Relaxed surfaces of Nb2Sb3Hf3 (P4/mmm)

Miller indices refer to the conventional cell with roughly a = 4.1 Å, c = 10.4 Å. A slab's termination, or an adsorbate's site, needn't be the most stable one. Unless it was free, the lattice is the bulk crystal's, which may come from another functional.

A (001) slab (6 Hf, 4 Nb and 6 Sb atoms), relaxed in r2SCAN with the first 8 atoms held:
16
Lattice="4.1579 0 0 0 4.1579 0 0 0 32.487" pbc="T T F"
Sb 0 0 11.843
Hf 2.079 2.079 11.991
Hf 0 0 14.826
Sb 2.079 2.079 14.826
Hf 2.079 2.079 17.661
Sb 0 0 17.809
Nb 2.079 0 19.907
Nb 0 2.079 19.907
Sb 0 0 7.557
Hf 2.079 2.079 7.637
Nb 2.079 0 9.768
Nb 0 2.079 9.768
Sb 0 0 21.943
Hf 2.079 2.079 22.307
Hf 0 0 24.719
Sb 2.079 2.079 25.325

A (111) slab (12 Hf, 8 Nb and 12 Sb atoms), relaxed in r2SCAN with the first 16 atoms held:
32
Lattice="5.8802 0 0 2.9401 10.5777 0 0 0 25.131" pbc="T T F"
Sb 2.94 1.197 10.324
Hf 5.88 1.34 10.365
Hf 2.94 4.063 11.153
Sb 5.88 4.063 11.153
Nb 4.41 9.352 11.153
Nb 7.35 9.352 11.153
Hf 5.88 6.786 11.941
Sb 2.94 6.929 11.983
Sb 5.88 0.38 13.148
Hf 2.94 0.523 13.19
Sb 2.94 3.246 13.978
Hf 5.88 3.246 13.978
Nb 4.41 8.535 13.978
Nb 7.35 8.535 13.978
Hf 2.94 5.969 14.766
Sb 5.88 6.111 14.807
Sb 5.88 1.886 7.317
Hf 2.94 2.115 7.744
Sb 2.94 4.893 8.163
Hf 5.88 4.653 8.497
Nb 4.36 10.157 8.455
Nb 7.4 10.157 8.455
Sb 5.88 7.708 8.938
Hf 2.94 7.575 9.164
Hf 2.94 10.312 15.967
Sb 5.88 10.179 16.193
Hf 2.94 2.656 16.634
Nb 4.36 7.729 16.676
Nb 7.4 7.729 16.676
Sb 5.88 2.416 16.968
Hf 5.88 5.194 17.387
Sb 2.94 5.423 17.814

A (110) slab (24 Hf, 16 Nb and 24 Sb atoms), relaxed in r2SCAN with the first 28 atoms held:
64
Lattice="5.8802 0 0 0 20.3217 0 0 0 26.7603" pbc="T T F"
Sb 0 2.097 11.91
Hf 2.94 2.246 11.91
Hf 0 5.08 11.91
Sb 2.94 5.08 11.91
Hf 2.94 7.915 11.91
Sb 0 8.064 11.91
Sb 0 12.258 11.91
Hf 2.94 12.407 11.91
Hf 0 15.241 11.91
Sb 2.94 15.241 11.91
Hf 2.94 18.076 11.91
Sb 0 18.224 11.91
Nb 1.47 0 13.38
Nb 4.41 0 13.38
Nb 1.47 10.161 13.38
Nb 4.41 10.161 13.38
Sb 2.94 2.097 14.85
Hf 0 2.246 14.85
Sb 0 5.08 14.85
Hf 2.94 5.08 14.85
Hf 0 7.915 14.85
Sb 2.94 8.064 14.85
Sb 2.94 12.258 14.85
Hf 0 12.407 14.85
Sb 0 15.241 14.85
Hf 2.94 15.241 14.85
Hf 0 18.076 14.85
Sb 2.94 18.224 14.85
Nb 1.224 0 7.741
Nb 4.656 0 7.741
Sb 2.94 2.185 8.799
Sb 0 5.166 8.8
Sb 2.94 8.151 8.83
Sb 2.94 12.17 8.83
Sb 0 15.155 8.8
Sb 2.94 18.137 8.799
Hf 0 2.35 9.091
Hf 0 7.956 9.131
Hf 0 12.366 9.131
Hf 0 17.972 9.091
Hf 2.94 5.194 9.201
Hf 2.94 15.128 9.201
Nb 1.493 0 10.432
Nb 4.387 0 10.432
Nb 1.493 10.161 10.419
Nb 4.387 10.161 10.419
Nb 1.447 0 16.341
Nb 4.434 0 16.341
Nb 1.447 10.161 16.329
Nb 4.434 10.161 16.329
Hf 2.94 2.205 17.629
Hf 0 4.967 17.559
Hf 0 15.355 17.559
Hf 2.94 18.117 17.629
Hf 2.94 7.811 17.669
Hf 2.94 12.511 17.669
Sb 0 2.009 17.931
Sb 0 18.312 17.931
Sb 2.94 4.995 17.961
Sb 0 7.976 17.961
Sb 0 12.346 17.961
Sb 2.94 15.327 17.961
Nb 1.716 10.161 19.019
Nb 4.164 10.161 19.019

A (322) slab (30 Hf, 20 Nb and 30 Sb atoms), relaxed in r2SCAN with the first 32 atoms held:
80
Lattice="10.9787 0 0 4.7241 14.2277 0 0 0 26.9714" pbc="T T F"
Hf 4.702 0.869 11.534
Nb 10.191 0.869 11.534
Hf 2.866 4.516 11.469
Hf 11.262 11.449 11.599
Sb 3.516 7.338 11.998
Sb 5.489 3.645 12.096
Nb 10.979 3.645 12.096
Sb 12.187 14.18 12.194
Hf 4.44 10.069 12.593
Hf 8.113 2.774 12.724
Hf 6.277 6.422 12.659
Nb 11.766 6.422 12.659
Sb 5.09 12.891 13.123
Sb 7.064 9.198 13.221
Nb 12.553 9.198 13.221
Sb 9.038 5.505 13.319
Hf 1.291 1.394 13.718
Hf 9.688 8.327 13.848
Hf 7.851 11.974 13.783
Nb 13.341 11.974 13.783
Sb 1.941 4.216 14.248
Sb 3.915 0.523 14.346
Nb 9.404 0.523 14.346
Sb 10.612 11.058 14.444
Hf 2.866 6.947 14.843
Hf 4.702 3.299 14.908
Nb 10.191 3.299 14.908
Hf 11.262 13.879 14.973
Sb 3.516 9.769 15.372
Sb 5.489 6.075 15.47
Nb 10.979 6.075 15.47
Sb 7.463 2.382 15.568
Sb 6.03 1.895 7.631
Sb 6.787 14.069 7.583
Sb 3.462 5.165 8.497
Nb 15.005 13.179 8.571
Hf 3.338 2.218 8.675
Sb 12.203 11.997 8.76
Hf 9.6 13.775 8.793
Nb 11.051 1.445 8.951
Hf 7.936 0.59 9.442
Hf 6.133 4.116 9.46
Nb 11.897 4.195 9.467
Hf 4.495 7.705 9.47
Sb 7.133 6.81 9.638
Sb 5.07 10.526 9.603
Sb 9.049 3.256 9.815
Nb 12.564 6.823 9.969
Nb 13.343 9.713 10.432
Hf 6.119 13.185 10.381
Hf 9.689 5.993 10.549
Hf 7.647 9.449 10.591
Sb 10.599 8.701 10.889
Sb 1.938 1.794 11.029
Sb 8.644 12.195 10.99
Nb 14.135 12.371 11.019
Nb 11.786 8.779 16.008
Hf 4.424 12.451 15.967
Hf 6.257 8.866 16.072
Hf 7.972 5.138 16.376
Sb 8.981 7.903 16.514
Nb 12.557 11.552 16.607
Sb 0.395 0.973 16.68
Sb 7.075 11.619 16.728
Hf 3.335 0.108 16.974
Nb 8.595 0.061 17.013
Hf 1.308 3.722 17.001
Hf 9.74 10.668 17.195
Nb 9.427 2.878 17.62
Sb 12.995 6.451 17.789
Sb 3.863 2.842 17.889
Hf 13.827 9.186 18.027
Sb 10.717 13.362 17.994
Hf 6.512 1.994 18.103
Hf 5.018 5.548 18.105
Nb 10.156 5.478 18.153
Nb 10.877 8.215 18.503
Sb 5.435 8.373 18.945
Hf 7.965 7.184 18.966
Sb 7.582 4.383 19.3

A (321) slab (27 Hf, 18 Nb and 27 Sb atoms), relaxed in r2SCAN with the first 28 atoms held:
72
Lattice="11.7397 0 0 4.3765 13.0587 0 0 0 25.6322" pbc="T T F"
Hf 3.906 10.807 10.938
Sb 9.137 10.447 11.021
Nb 11.003 2.895 11.257
Sb 13.192 9.424 11.257
Sb 5.507 8.4 11.494
Hf 10.738 8.04 11.577
Nb 0.736 0.415 11.83
Hf 2.925 6.945 11.83
Hf 6.851 5.849 12.083
Sb 12.082 5.489 12.167
Sb 4.397 4.465 12.403
Nb 6.585 10.995 12.403
Sb 8.452 3.442 12.64
Hf 1.944 3.082 12.723
Hf 5.87 1.986 12.976
Nb 8.058 8.515 12.976
Hf 9.796 0.89 13.229
Sb 3.288 0.53 13.312
Nb 9.531 6.036 13.549
Sb 11.719 12.565 13.549
Sb 4.034 11.542 13.785
Hf 9.265 11.182 13.869
Nb 11.003 3.556 14.122
Hf 13.192 10.086 14.122
Hf 5.378 8.99 14.375
Sb 10.61 8.63 14.458
Nb 0.736 1.077 14.695
Sb 2.925 7.606 14.695
Sb 11.69 11.085 7.73
Sb 4.171 10.107 7.892
Hf 14.171 12.363 7.959
Hf 9.294 9.712 8.367
Sb 10.639 7.179 8.61
Hf 13.255 8.731 8.629
Nb 10.996 2.026 8.702
Sb 2.999 6.228 8.805
Hf 5.447 7.656 8.83
Sb 7.08 5.236 9.05
Nb 5.112 12.683 9.072
Hf 12.302 4.909 9.429
Nb 6.578 10.336 9.567
Sb 1.916 2.323 9.691
Hf 8.327 2.674 9.835
Hf 4.506 3.911 9.77
Sb 5.839 1.328 9.987
Nb 8.125 7.779 10.128
Hf 7.777 12.958 10.424
Sb 9.868 0.267 10.519
Nb 9.564 5.317 10.633
Hf 11.682 11.923 10.647
Hf 4.441 5.034 15.027
Hf 12.237 6.287 15.003
Sb 6.913 6.658 15.097
Nb 6.553 11.663 15.183
Hf 8.25 4.134 15.394
Sb 1.845 3.767 15.693
Nb 7.96 9.349 15.838
Hf 3.459 1.368 16.015
Sb 5.898 2.727 16.011
Hf 7.234 0.135 16.241
Sb 9.797 1.783 16.177
Nb 9.502 6.843 16.285
Hf 15.175 12.14 16.5
Nb 10.899 4.571 16.726
Hf 10.996 9.757 16.939
Sb 8.995 11.878 16.876
Hf 14.008 9.205 16.953
Sb 5.257 9.897 17.253
Nb 0.63 1.779 17.368
Nb 6.1 12.775 17.556
Sb 11.892 7.158 17.892
Sb 12.907 11.534 18.23

A (211) slab (18 Hf, 12 Nb and 18 Sb atoms), relaxed in r2SCAN with the first 18 atoms held:
48
Lattice="9.2973 0 0 -3.7189 10.3296 0 0 0 26.1073" pbc="T T F"
Sb -1.859 8.936 11.158
Hf 4.649 3.046 11.291
Nb 0 0.837 11.695
Hf -1.859 6.002 11.695
Hf 0.93 8.957 12.099
Sb 7.438 3.067 12.232
Nb 2.789 1.004 12.61
Sb 0.93 6.169 12.61
Sb 3.719 9.271 12.987
Hf 0.93 3.381 13.12
Nb 5.578 1.172 13.524
Hf 3.719 6.336 13.524
Hf -2.789 9.292 13.929
Sb 3.719 3.402 14.061
Nb 8.368 1.339 14.439
Sb 6.508 6.504 14.439
Sb 0 9.605 14.816
Hf 6.508 3.715 14.949
Sb 5.926 8.267 7.604
Sb -0.179 5.153 7.683
Nb 7.784 0.228 8.477
Sb 5.745 2.449 8.528
Hf 6.465 5.46 8.798
Hf -0.824 7.714 8.903
Nb 1.022 0.328 9.121
Sb 1.911 8.616 9.227
Hf -0.848 2.99 9.55
Nb 3.897 0.515 9.894
Hf 1.512 5.758 9.956
Sb 1.934 2.755 10.287
Hf 4.654 8.506 10.307
Nb 6.523 0.67 10.836
Sb 4.435 5.777 10.787
Nb 1.828 1.474 15.329
Hf 0.005 6.689 15.377
Sb 0.011 3.778 15.714
Hf 2.739 9.647 15.753
Nb 4.581 1.663 16.274
Sb 2.756 6.853 16.401
Hf 2.736 4.025 16.74
Sb 5.447 9.85 16.815
Nb 7.301 1.864 17.027
Hf 5.596 6.816 16.983
Hf -1.042 9.927 17.384
Nb 0.765 2.056 17.765
Sb 5.404 3.96 17.893
Hf -1.1 4.41 18.123
Sb -1.03 7.204 18.203

A (321) slab (27 Hf, 18 Nb and 27 Sb atoms), relaxed in r2SCAN with the first 28 atoms held:
72
Lattice="11.7397 0 0 4.3765 13.0587 0 0 0 25.6489" pbc="T T F"
Sb 4.034 10.218 10.938
Hf 9.265 9.858 11.021
Nb 11.003 2.233 11.274
Hf 13.192 8.762 11.274
Hf 5.378 7.666 11.527
Sb 10.61 7.306 11.61
Sb 2.925 6.283 11.847
Nb 5.113 12.812 11.847
Sb 6.979 5.259 12.083
Hf 12.211 4.899 12.167
Hf 4.397 3.803 12.42
Nb 6.585 10.333 12.42
Hf 8.323 2.707 12.673
Sb 1.815 2.347 12.756
Sb 5.87 1.324 12.993
Nb 8.058 7.853 12.993
Sb 9.924 0.3 13.229
Hf 7.793 12.999 13.312
Nb 9.531 5.374 13.566
Hf 11.719 11.903 13.566
Hf 3.906 10.807 13.819
Sb 9.137 10.447 13.902
Nb 11.003 2.895 14.139
Sb 13.192 9.424 14.139
Sb 5.507 8.4 14.375
Hf 10.738 8.04 14.458
Nb 0.736 0.415 14.711
Hf 2.925 6.945 14.711
Sb 13.418 7.328 7.183
Sb 14.515 11.635 7.53
Sb 9.345 8.942 8.16
Sb 5.658 6.968 8.528
Hf 3.607 9.019 8.485
Hf 12.315 9.673 8.467
Nb 11.179 1.145 8.732
Hf 11.159 6.82 8.944
Nb 5.162 11.977 9.115
Sb 12.082 4.052 9.196
Hf 2.973 5.637 9.157
Sb 4.393 3.111 9.368
Hf 6.822 4.475 9.438
Sb 8.476 2.119 9.65
Nb 6.71 9.484 9.589
Hf 2 1.743 9.97
Nb 8.119 7.127 10.087
Hf 5.887 0.853 10.347
Sb 7.743 12.238 10.298
Hf 14.089 12.585 10.383
Nb 9.584 4.666 10.658
Sb 11.63 11.324 10.722
Sb 12.104 5.518 14.918
Hf 6.858 5.92 14.916
Nb 6.514 11.081 15.242
Sb 4.448 4.527 15.41
Hf 1.983 3.179 15.487
Hf 5.849 1.975 15.6
Sb 8.351 3.552 15.703
Nb 7.976 8.61 15.845
Hf 9.647 0.983 15.994
Sb 3.294 0.716 16.307
Nb 9.498 6.232 16.296
Hf 9.169 11.257 16.604
Sb 11.628 12.658 16.602
Nb 10.987 3.677 16.774
Hf 12.979 10.079 16.77
Sb 15.557 11.654 16.787
Hf 5.258 9.14 17.059
Nb 0.489 1.438 17.223
Hf 12.102 6.52 17.477
Sb 10.382 8.77 17.501
Sb 2.855 7.757 17.671
Nb 6.406 11.794 17.741

A (110) slab (12 Hf, 8 Nb and 12 Sb atoms), relaxed in r2SCAN with the first 16 atoms held:
32
Lattice="5.8802 0 0 0 10.1609 0 0 0 25.2903" pbc="T T F"
Sb 0 2.097 10.44
Hf 2.94 2.246 10.44
Hf 0 5.08 10.44
Sb 2.94 5.08 10.44
Hf 2.94 7.915 10.44
Sb 0 8.064 10.44
Nb 1.47 0 11.91
Nb 4.41 0 11.91
Sb 2.94 2.097 13.38
Hf 0 2.246 13.38
Sb 0 5.08 13.38
Hf 2.94 5.08 13.38
Hf 0 7.915 13.38
Sb 2.94 8.064 13.38
Nb 1.47 0 14.85
Nb 4.41 0 14.85
Sb 0 5.08 7.332
Sb 2.94 2.057 7.372
Sb 2.94 8.104 7.372
Hf 0 2.273 7.675
Hf 2.94 5.08 7.728
Hf 0 7.887 7.675
Nb 1.491 0 8.931
Nb 4.389 0 8.931
Hf 0 5.08 16.085
Hf 2.94 2.313 16.199
Hf 2.94 7.848 16.199
Sb 0 2.143 16.495
Sb 2.94 5.08 16.501
Sb 0 8.018 16.495
Nb 1.719 0 17.564
Nb 4.161 0 17.564

A (311) slab (24 Hf, 16 Nb and 24 Sb atoms), relaxed in r2SCAN with the first 24 atoms held:
64
Lattice="10.9787 0 0 4.7241 12.2704 0 0 0 26.1784" pbc="T T F"
Sb 1.941 0.662 11.412
Hf 4.44 6.744 11.431
Sb 7.064 5.734 11.795
Nb 12.553 5.734 11.795
Hf 9.426 11.869 11.795
Nb 14.915 11.869 11.795
Hf 9.688 4.724 12.159
Sb 12.187 10.806 12.178
Hf 2.866 3.123 12.735
Sb 5.09 9.312 12.716
Sb 5.489 2.113 13.099
Nb 10.979 2.113 13.099
Hf 7.851 8.249 13.099
Nb 13.341 8.249 13.099
Hf 8.113 1.103 13.463
Sb 10.612 7.186 13.482
Sb 3.516 5.691 14.02
Hf 6.015 11.773 14.039
Hf 6.277 4.628 14.403
Nb 11.766 4.628 14.403
Sb 8.639 10.763 14.403
Nb 14.128 10.763 14.403
Sb 9.038 3.565 14.786
Hf 11.262 9.753 14.766
Sb 6.818 11.821 7.632
Sb 6.112 1.588 8.141
Sb 12.194 9.604 8.219
Nb 15.008 10.614 8.297
Sb 5.137 7.878 8.715
Hf 9.659 11.296 8.722
Nb 11.005 0.695 9.332
Hf 3.421 1.562 9.266
Sb 10.553 5.782 9.438
Nb 13.297 7.035 9.365
Hf 7.83 7.072 9.587
Hf 12.652 12.111 9.655
Sb 3.512 4.359 9.98
Hf 6.107 10.297 10.135
Nb 11.833 3.329 10.526
Nb 14.134 9.386 10.538
Hf 6.141 3.109 10.597
Sb 8.696 9.41 10.629
Sb 9.061 2.251 10.768
Hf 11.258 8.348 10.804
Sb 1.986 2.056 15.259
Hf 4.422 8.117 15.31
Nb 10.215 0.966 15.627
Hf 4.697 1.021 15.723
Nb 12.541 7.069 15.708
Sb 7.044 7.08 15.827
Sb 7.426 0.006 15.927
Hf 9.699 6.096 16.029
Hf 2.848 4.449 16.562
Hf 8.037 9.62 16.787
Nb 13.282 9.563 16.829
Sb 5.144 10.565 16.758
Nb 11.015 3.466 16.893
Sb 5.519 3.522 17.085
Hf 8.191 2.452 17.283
Sb 10.674 8.361 17.546
Hf 1.281 0.895 17.708
Nb 14.037 12.098 17.952
Hf 11.166 11.072 18.171
Sb 8.561 12.07 18.374

A (100) slab (9 Hf, 6 Nb and 9 Sb atoms), relaxed in r2SCAN with the first 8 atoms held:
24
Lattice="4.1579 0 0 0 10.1609 0 0 0 25.3947" pbc="T T F"
Nb 2.079 0 11.658
Sb 0 2.097 11.658
Hf 0 5.08 11.658
Sb 0 8.064 11.658
Nb 0 0 13.737
Hf 2.079 2.246 13.737
Sb 2.079 5.08 13.737
Hf 2.079 7.915 13.737
Sb 0 2.166 7.355
Sb 0 7.995 7.355
Nb 2.079 0 7.681
Hf 0 5.08 8.045
Nb 0 0 9.544
Hf 2.079 2.282 9.481
Hf 2.079 7.879 9.481
Sb 2.079 5.08 9.805
Nb 2.079 0 15.745
Sb 0 2.138 15.791
Hf 0 5.08 15.839
Sb 0 8.023 15.791
Nb 0 0 17.736
Hf 2.079 2.171 17.797
Hf 2.079 7.99 17.797
Sb 2.079 5.08 17.955

A (311) slab (24 Hf, 16 Nb and 24 Sb atoms), relaxed in r2SCAN with the first 28 atoms held:
64
Lattice="10.9787 0 0 4.7241 12.2704 0 0 0 24.8934" pbc="T T F"
Hf 6.277 3.219 10.491
Nb 11.766 3.219 10.491
Sb 8.639 9.354 10.491
Nb 14.128 9.354 10.491
Sb 9.038 2.156 10.874
Hf 11.262 8.344 10.855
Sb 1.941 0.662 11.412
Hf 4.44 6.744 11.431
Sb 7.064 5.734 11.795
Nb 12.553 5.734 11.795
Hf 9.426 11.869 11.795
Nb 14.915 11.869 11.795
Hf 9.688 4.724 12.159
Sb 12.187 10.806 12.178
Hf 2.866 3.123 12.735
Sb 5.09 9.312 12.716
Sb 5.489 2.113 13.099
Nb 10.979 2.113 13.099
Hf 7.851 8.249 13.099
Nb 13.341 8.249 13.099
Hf 8.113 1.103 13.463
Sb 10.612 7.186 13.482
Sb 3.516 5.691 14.02
Hf 6.015 11.773 14.039
Hf 6.277 4.628 14.403
Nb 11.766 4.628 14.403
Sb 8.639 10.763 14.403
Nb 14.128 10.763 14.403
Sb 6.688 11.6 7.461
Sb 7.104 4.382 7.769
Hf 4.408 5.211 7.858
Nb 12.628 4.289 8.149
Sb 12.138 9.465 8.15
Nb 14.94 10.514 8.177
Hf 9.4 10.824 8.358
Hf 9.675 3.378 8.451
Sb 5.111 7.897 8.668
Hf 2.904 1.728 8.854
Sb 5.634 0.957 9.028
Nb 11.001 0.765 9.175
Nb 13.37 6.927 9.239
Sb 10.598 5.892 9.415
Hf 7.725 6.741 9.376
Hf 12.852 11.966 9.587
Hf 6.035 10.339 10.108
Sb 3.523 4.254 10.254
Sb 9.03 3.593 14.639
Hf 11.243 9.778 14.786
Hf 4.426 8.152 15.307
Hf 4.829 1.107 15.518
Sb 1.955 1.955 15.479
Nb 10.163 0.92 15.655
Nb 12.531 7.083 15.719
Sb 6.92 6.89 15.865
Hf 9.649 6.119 16.04
Sb 12.166 12.221 16.225
Hf 2.878 4.469 16.442
Hf 7.878 9.293 16.535
Nb 10.904 3.559 16.744
Nb 13.316 9.604 16.716
Sb 5.139 10.653 16.744
Hf 8.145 2.637 17.036
Sb 5.45 3.465 17.125
Sb 10.59 8.518 17.433

A (320) slab (27 Hf, 18 Nb and 27 Sb atoms), relaxed in r2SCAN with the first 32 atoms held:
72
Lattice="10.1609 0 0 0 14.9915 0 0 0 25.9553" pbc="T T F"
Nb 0 0.577 10.96
Sb 2.097 8.072 10.96
Hf 5.08 8.072 10.96
Sb 8.064 8.072 10.96
Nb 0 3.46 11.536
Hf 2.246 10.955 11.536
Sb 5.08 10.955 11.536
Hf 7.915 10.955 11.536
Nb 0 6.343 12.113
Sb 2.097 13.838 12.113
Hf 5.08 13.838 12.113
Sb 8.064 13.838 12.113
Hf 2.246 1.73 12.689
Sb 5.08 1.73 12.689
Hf 7.915 1.73 12.689
Nb 0 9.226 12.689
Sb 2.097 4.613 13.266
Hf 5.08 4.613 13.266
Sb 8.064 4.613 13.266
Nb 0 12.109 13.266
Nb 0 0 13.843
Hf 2.246 7.496 13.843
Sb 5.08 7.496 13.843
Hf 7.915 7.496 13.843
Nb 0 2.883 14.419
Sb 2.097 10.379 14.419
Hf 5.08 10.379 14.419
Sb 8.064 10.379 14.419
Nb 0 5.766 14.996
Hf 2.246 13.262 14.996
Sb 5.08 13.262 14.996
Hf 7.915 13.262 14.996
Nb 0 13.033 7.708
Sb 5.08 0.229 8.198
Nb 0 0.444 8.327
Sb 2.258 11.581 8.606
Sb 7.903 11.581 8.606
Nb 0 4.622 9.115
Hf 5.08 12.595 9.28
Hf 2.479 14.427 9.339
Hf 7.682 14.427 9.339
Nb 0 6.966 9.352
Sb 2.057 2.386 9.642
Sb 8.104 2.386 9.642
Nb 0 10.027 9.909
Hf 5.08 2.455 10.029
Sb 5.08 5.323 10.077
Nb 0 12.778 10.312
Hf 2.341 5.223 10.515
Hf 7.82 5.223 10.515
Sb 2.131 1.136 15.481
Sb 8.03 1.136 15.481
Hf 5.08 1.202 15.608
Nb 0 8.568 15.563
Hf 2.232 3.986 16.105
Hf 7.928 3.986 16.105
Nb 0 11.454 16.198
Sb 5.08 4.05 16.287
Hf 5.08 6.938 16.486
Nb 0 14.267 16.672
Sb 2.046 6.851 16.849
Sb 8.115 6.851 16.849
Nb 0 2.176 17.129
Hf 2.301 9.744 17.097
Hf 7.86 9.744 17.097
Sb 5.08 9.691 17.482
Hf 5.08 12.601 17.627
Sb 2.057 12.528 17.995
Sb 8.104 12.528 17.995
Hf 2.245 0.408 18.136
Hf 7.916 0.408 18.136
Sb 5.08 0.432 18.525
